Relaxed structures: Zn0.0625Cd0.9375Se/MgSe on Zn0.375Cd0.625Se(001)

Each layer is strained to the substrate's lattice, and an alloy is one quasirandom cell.

A superlattice of the two layers (Cd22Mg24Se48Zn2), relaxed in r2SCAN:
96
Lattice="8.4004 0 0 0 8.4004 0 0 0 36.6479" pbc="T T T"
Cd 0 4.2 0.744
Zn 0 0 0.768
Cd 4.2 0 0.765
Cd 4.2 4.2 0.751
Se 1.989 0 2.23
Se 6.411 0 2.23
Se 2.101 4.2 2.337
Se 6.3 4.2 2.337
Cd 2.083 2.069 3.886
Cd 6.317 2.069 3.886
Cd 2.083 6.331 3.886
Cd 6.317 6.331 3.886
Se 0 2.099 5.501
Se 4.2 2.092 5.473
Se 0 6.302 5.501
Se 4.2 6.308 5.473
Cd 0 0 7.091
Cd 4.2 0 7.084
Cd 0 4.2 7.095
Cd 4.2 4.2 7.088
Se 2.1 0 8.679
Se 6.3 0 8.679
Se 2.093 4.2 8.704
Se 6.307 4.2 8.704
Cd 2.07 2.085 10.294
Cd 6.33 2.085 10.294
Cd 2.07 6.316 10.294
Cd 6.33 6.316 10.294
Se 4.2 2.102 11.843
Se 4.2 6.299 11.843
Se 0 1.989 11.949
Se 0 6.412 11.949
Zn 0 0 13.418
Cd 4.2 0 13.434
Cd 0 4.2 13.414
Cd 4.2 4.2 13.43
Se 1.985 0 14.891
Se 6.416 0 14.891
Se 2.097 4.2 15.011
Se 6.303 4.2 15.01
Cd 2.077 2.064 16.552
Cd 6.323 2.064 16.552
Cd 2.077 6.337 16.552
Cd 6.323 6.337 16.552
Se 4.2 2.079 18.136
Se 4.2 6.322 18.136
Se 0 2.091 18.186
Se 0 6.31 18.186
Mg 4.2 0 19.627
Mg 0 4.2 19.631
Mg 4.2 4.2 19.588
Mg 0 0 19.651
Se 2.107 0 21.113
Se 6.293 0 21.113
Se 2.112 4.2 21.092
Se 6.288 4.2 21.092
Mg 2.104 2.105 22.581
Mg 6.297 2.105 22.581
Mg 2.104 6.295 22.581
Mg 6.297 6.295 22.581
Se 0 2.102 24.056
Se 4.2 2.101 24.062
Se 0 6.299 24.056
Se 4.2 6.299 24.062
Mg 0 0 25.536
Mg 4.2 0 25.538
Mg 0 4.2 25.536
Mg 4.2 4.2 25.538
Se 2.101 0 27.017
Se 6.299 0 27.017
Se 2.101 4.2 27.012
Se 6.3 4.2 27.012
Mg 2.105 2.103 28.492
Mg 6.296 2.103 28.492
Mg 2.105 6.297 28.492
Mg 6.296 6.297 28.492
Se 0 2.106 29.959
Se 4.2 2.112 29.979
Se 0 6.295 29.959
Se 4.2 6.288 29.979
Mg 0 0 31.423
Mg 4.2 0 31.439
Mg 0 4.2 31.443
Mg 4.2 4.2 31.484
Se 2.093 0 32.9
Se 6.308 0 32.9
Se 2.077 4.2 32.949
Se 6.323 4.2 32.949
Mg 2.07 2.077 34.403
Mg 6.331 2.077 34.403
Mg 2.07 6.323 34.403
Mg 6.331 6.323 34.403
Se 4.2 2.097 35.808
Se 4.2 6.303 35.808
Se 0 1.982 35.927
Se 0 6.419 35.927
